Relaxed crystal structures

TiWFe3Be (P63mc), relaxed in r2SCAN:
{"group": "P6_3mc", "cell": {"a": 4.696, "c": 7.559}, "sites": [["Ti", "2b", "1/3", "2/3", 0.063], ["W", "2b", "1/3", "2/3", 0.4407], ["Be", "2a", 0, 0, 0.003], ["Fe", "6c", 0.8326, 0.1674, 0.2532]]}

TiWFe3Be (P63mc), relaxed in PBEsol:
{"group": "P6_3mc", "cell": {"a": 4.654, "c": 7.374}, "sites": [["Ti", "2b", "1/3", "2/3", 0.063], ["W", "2b", "1/3", "2/3", 0.4399], ["Be", "2a", 0, 0, 0.0039], ["Fe", "6c", 0.8324, 0.1676, 0.253]]}

MnVWTe6 (P3m1), relaxed in r2SCAN:
{"group": "P3m1", "cell": {"a": 3.646, "c": 21.73}, "sites": [["W", "1c", "2/3", "1/3", 0], ["Te", "1b", "1/3", "2/3", 0.0812], ["Te", "1b", "1/3", "2/3", 0.919], ["Te", "1c", "2/3", "1/3", 0.2542], ["V", "1b", "1/3", "2/3", 0.3335], ["Te", "1c", "2/3", "1/3", 0.4129], ["Te", "1b", "1/3", "2/3", 0.5884], ["Mn", "1a", 0, 0, 0.6648], ["Te", "1c", "2/3", "1/3", 0.7413]]}

CoV3W2Te12 (P3m1), relaxed in r2SCAN:
{"group": "P3m1", "cell": {"a": 3.627, "c": 42.049}, "sites": [["Co", "1a", 0, 0, 0], ["Te", "1c", "2/3", "1/3", 0.0332], ["Te", "1b", "1/3", "2/3", 0.1146], ["V", "1c", "2/3", "1/3", 0.1556], ["Te", "1b", "1/3", "2/3", 0.1966], ["Te", "1c", "2/3", "1/3", 0.285], ["W", "1b", "1/3", "2/3", 0.327], ["Te", "1c", "2/3", "1/3", 0.3691], ["Te", "1b", "1/3", "2/3", 0.4589], ["V", "1c", "2/3", "1/3", 0.5001], ["Te", "1b", "1/3", "2/3", 0.5413], ["Te", "1c", "2/3", "1/3", 0.631], ["W", "1b", "1/3", "2/3", 0.6731], ["Te", "1c", "2/3", "1/3", 0.7151], ["Te", "1a", 0, 0, 0.8046], ["V", "1c", "2/3", "1/3", 0.8456], ["Te", "1a", 0, 0, 0.8865], ["Te", "1b", "1/3", "2/3", 0.9667]]}

Sc2WMn6 (I41/amd), relaxed in r2SCAN:
{"group": "I4_1/amd", "origin": 2, "cell": {"a": 5.038, "c": 21.816}, "sites": [["W", "4a", 0, 0.75, 0.125], ["Sc", "8e", 0, 0.25, 0.2054], ["Mn", "8c", 0, 0, 0], ["Mn", "16h", 0, -0.0057, 0.3347]]}

Zr2WMn2Fe (Cmcm), relaxed in r2SCAN:
{"group": "Cmcm", "cell": {"a": 5.233, "b": 8.75, "c": 8.548}, "sites": [["Zr", "8f", 0, 0.336, 0.0662], ["W", "4a", 0, 0, 0], ["Fe", "4c", 0, 0.8359, 0.25], ["Mn", "8g", 0.2518, 0.0893, 0.25]]}

Sc2WMn6 (I41/amd), relaxed in PBEsol:
{"group": "I4_1/amd", "origin": 2, "cell": {"a": 4.785, "c": 20.277}, "sites": [["W", "4a", 0, 0.75, 0.125], ["Sc", "8e", 0, 0.25, 0.2089], ["Mn", "8c", 0, 0, 0], ["Mn", "16h", 0, -0.0047, 0.3353]]}

TaWMn3Si (P63mc), relaxed in r2SCAN:
{"group": "P6_3mc", "cell": {"a": 4.822, "c": 7.791}, "sites": [["Ta", "2b", "1/3", "2/3", 0.063], ["W", "2b", "1/3", "2/3", 0.4362], ["Si", "2a", 0, 0, 0.0006], ["Mn", "6c", 0.8297, 0.1703, 0.2504]]}

TaWMn3Ge (P63mc), relaxed in r2SCAN:
{"group": "P6_3mc", "cell": {"a": 4.864, "c": 7.905}, "sites": [["Ta", "2b", "1/3", "2/3", 0.063], ["W", "2b", "1/3", "2/3", 0.4335], ["Ge", "2a", 0, 0, 0], ["Mn", "6c", 0.8283, 0.1717, 0.2499]]}

Ta2Mn3Ge (P63/mmc), relaxed in r2SCAN:
{"group": "P6_3/mmc", "cell": {"a": 4.943, "c": 7.903}, "sites": [["Ta", "4f", "1/3", "2/3", 0.0651], ["Mn", "6h", 0.8279, 0.6558, 0.25], ["Ge", "2a", 0, 0, 0]]}

Ta2Mn3Si (P63/mmc), relaxed in r2SCAN:
{"group": "P6_3/mmc", "cell": {"a": 4.895, "c": 7.795}, "sites": [["Ta", "4f", "1/3", "2/3", 0.0641], ["Mn", "6h", 0.8296, 0.6592, 0.25], ["Si", "2a", 0, 0, 0]]}

Ta2WMn5Al (Imma), relaxed in r2SCAN:
{"group": "Imma", "cell": {"a": 4.877, "b": 14.728, "c": 6.959}, "sites": [["Al", "4a", 0, 0, 0], ["Mn", "8h", 0, 0.1704, 0.0019], ["Mn", "4d", 0.25, 0.25, 0.75], ["Mn", "8g", 0.25, 0.0889, 0.25], ["W", "4e", 0, 0.25, 0.3712], ["Ta", "8h", 0, 0.0879, 0.6226]]}
